Relaxed structures: TiNbAu

A uniaxial stress strained TiNbAu along [100]. Positive strain is tensile. The atoms and the rest of the lattice relaxed, so that the only stress is the imposed one.

TiNbAu (P4/nmm), relaxed in optB86b-vdW (VASP):
{"group": "P4/nmm", "origin": 2, "cell": {"a": 3.329, "c": 9.28}, "sites": [["Au", "2c", 0.25, 0.25, 0.09], ["Nb", "2c", 0.25, 0.25, 0.4178], ["Ti", "2c", 0.25, 0.25, 0.7582]]}

TiNbAu (P4/nmm), relaxed in r2SCAN+rVV10 (our DFT code):
{"group": "P4/nmm", "origin": 2, "cell": {"a": 3.327, "c": 9.239}, "sites": [["Au", "2c", 0.25, 0.25, 0.0894], ["Nb", "2c", 0.25, 0.25, 0.4188], ["Ti", "2c", 0.25, 0.25, 0.7596]]}

TiNbAu (P4/nmm), relaxed in MS1 (VASP):
{"group": "P4/nmm", "origin": 2, "cell": {"a": 3.335, "c": 9.173}, "sites": [["Au", "2c", 0.25, 0.25, 0.0873], ["Nb", "2c", 0.25, 0.25, 0.4193], ["Ti", "2c", 0.25, 0.25, 0.7632]]}

TiNbAu (P4/nmm), +0.8% uniaxial strain along [100], relaxed in r2SCAN (our DFT code):
{"group": "Pmmn", "origin": 2, "cell": {"a": 3.332, "b": 3.365, "c": 9.242}, "sites": [["Au", "2b", 0.25, 0.75, 0.9101], ["Nb", "2b", 0.25, 0.75, 0.5808], ["Ti", "2b", 0.25, 0.75, 0.2406]]}

TiNbAu (P4/nmm), +0.8% uniaxial strain along [100], relaxed in PBEsol (our DFT code):
{"group": "Pmmn", "origin": 2, "cell": {"a": 3.298, "b": 3.333, "c": 9.175}, "sites": [["Au", "2b", 0.25, 0.75, 0.911], ["Nb", "2b", 0.25, 0.75, 0.5813], ["Ti", "2b", 0.25, 0.75, 0.2409]]}

TiNbAu (P4/nmm), +0.8% uniaxial strain along [100], relaxed in r2SCAN+rVV10 (our DFT code):
{"group": "Pmmn", "origin": 2, "cell": {"a": 3.32, "b": 3.353, "c": 9.207}, "sites": [["Au", "2b", 0.25, 0.75, 0.9107], ["Nb", "2b", 0.25, 0.75, 0.581], ["Ti", "2b", 0.25, 0.75, 0.2401]]}

TiNbAu (P4/nmm), +1.6% uniaxial strain along [100], relaxed in r2SCAN (our DFT code):
{"group": "Pmmn", "origin": 2, "cell": {"a": 3.325, "b": 3.392, "c": 9.212}, "sites": [["Au", "2b", 0.25, 0.75, 0.9102], ["Nb", "2b", 0.25, 0.75, 0.5806], ["Ti", "2b", 0.25, 0.75, 0.2403]]}

TiNbAu (P4/nmm), +1.6% uniaxial strain along [100], relaxed in PBEsol (our DFT code):
{"group": "Pmmn", "origin": 2, "cell": {"a": 3.288, "b": 3.36, "c": 9.149}, "sites": [["Au", "2b", 0.25, 0.75, 0.9111], ["Nb", "2b", 0.25, 0.75, 0.5812], ["Ti", "2b", 0.25, 0.75, 0.2406]]}

TiNbAu (P4/nmm), +1.6% uniaxial strain along [100], relaxed in r2SCAN+rVV10 (our DFT code):
{"group": "Pmmn", "origin": 2, "cell": {"a": 3.312, "b": 3.38, "c": 9.178}, "sites": [["Au", "2b", 0.25, 0.75, 0.9108], ["Nb", "2b", 0.25, 0.75, 0.5808], ["Ti", "2b", 0.25, 0.75, 0.2398]]}

TiNbAu (P4/nmm), +2.4% uniaxial strain along [100], relaxed in r2SCAN (our DFT code):
{"group": "Pmmn", "origin": 2, "cell": {"a": 3.317, "b": 3.419, "c": 9.186}, "sites": [["Au", "2b", 0.25, 0.75, 0.9103], ["Nb", "2b", 0.25, 0.75, 0.5805], ["Ti", "2b", 0.25, 0.75, 0.24]]}

TiNbAu (P4/nmm), +2.4% uniaxial strain along [100], relaxed in PBEsol (our DFT code):
{"group": "Pmmn", "origin": 2, "cell": {"a": 3.279, "b": 3.386, "c": 9.127}, "sites": [["Au", "2b", 0.25, 0.75, 0.9112], ["Nb", "2b", 0.25, 0.75, 0.5812], ["Ti", "2b", 0.25, 0.75, 0.2403]]}

TiNbAu (P4/nmm), +2.4% uniaxial strain along [100], relaxed in optB86b-vdW (VASP):
{"group": "Pmmn", "origin": 2, "cell": {"a": 3.303, "b": 3.409, "c": 9.197}, "sites": [["Au", "2b", 0.25, 0.75, 0.9104], ["Nb", "2b", 0.25, 0.75, 0.5818], ["Ti", "2b", 0.25, 0.75, 0.2409]]}

TiNbAu (P4/nmm), +2.4% uniaxial strain along [100], relaxed in r2SCAN+rVV10 (our DFT code):
{"group": "Pmmn", "origin": 2, "cell": {"a": 3.304, "b": 3.406, "c": 9.152}, "sites": [["Au", "2b", 0.25, 0.75, 0.911], ["Nb", "2b", 0.25, 0.75, 0.5807], ["Ti", "2b", 0.25, 0.75, 0.2396]]}

TiNbAu (P4/nmm), +2.4% uniaxial strain along [100], relaxed in MS1 (VASP):
{"group": "Pmmn", "origin": 2, "cell": {"a": 3.303, "b": 3.414, "c": 9.117}, "sites": [["Au", "2b", 0.25, 0.75, 0.9127], ["Nb", "2b", 0.25, 0.75, 0.5803], ["Ti", "2b", 0.25, 0.75, 0.2367]]}

TiNbAu (P4/nmm), +2.4% uniaxial strain along [100], other dimensions held, relaxed in r2SCAN (our DFT code):
{"group": "Pmmn", "origin": 2, "cell": {"a": 3.339, "b": 3.419, "c": 9.275}, "sites": [["Au", "2b", 0.25, 0.75, 0.9097], ["Nb", "2b", 0.25, 0.75, 0.5803], ["Ti", "2b", 0.25, 0.75, 0.2404]]}

TiNbAu (P4/nmm), +2.4% uniaxial strain along [100], other dimensions held, relaxed in PBEsol (our DFT code):
{"group": "Pmmn", "origin": 2, "cell": {"a": 3.307, "b": 3.386, "c": 9.202}, "sites": [["Au", "2b", 0.25, 0.75, 0.9108], ["Nb", "2b", 0.25, 0.75, 0.5809], ["Ti", "2b", 0.25, 0.75, 0.2405]]}

TiNbAu (P4/nmm), +2.4% uniaxial strain along [100], other dimensions held, relaxed in r2SCAN+rVV10 (our DFT code):
{"group": "Pmmn", "origin": 2, "cell": {"a": 3.327, "b": 3.406, "c": 9.239}, "sites": [["Au", "2b", 0.25, 0.75, 0.9104], ["Nb", "2b", 0.25, 0.75, 0.5805], ["Ti", "2b", 0.25, 0.75, 0.2398]]}
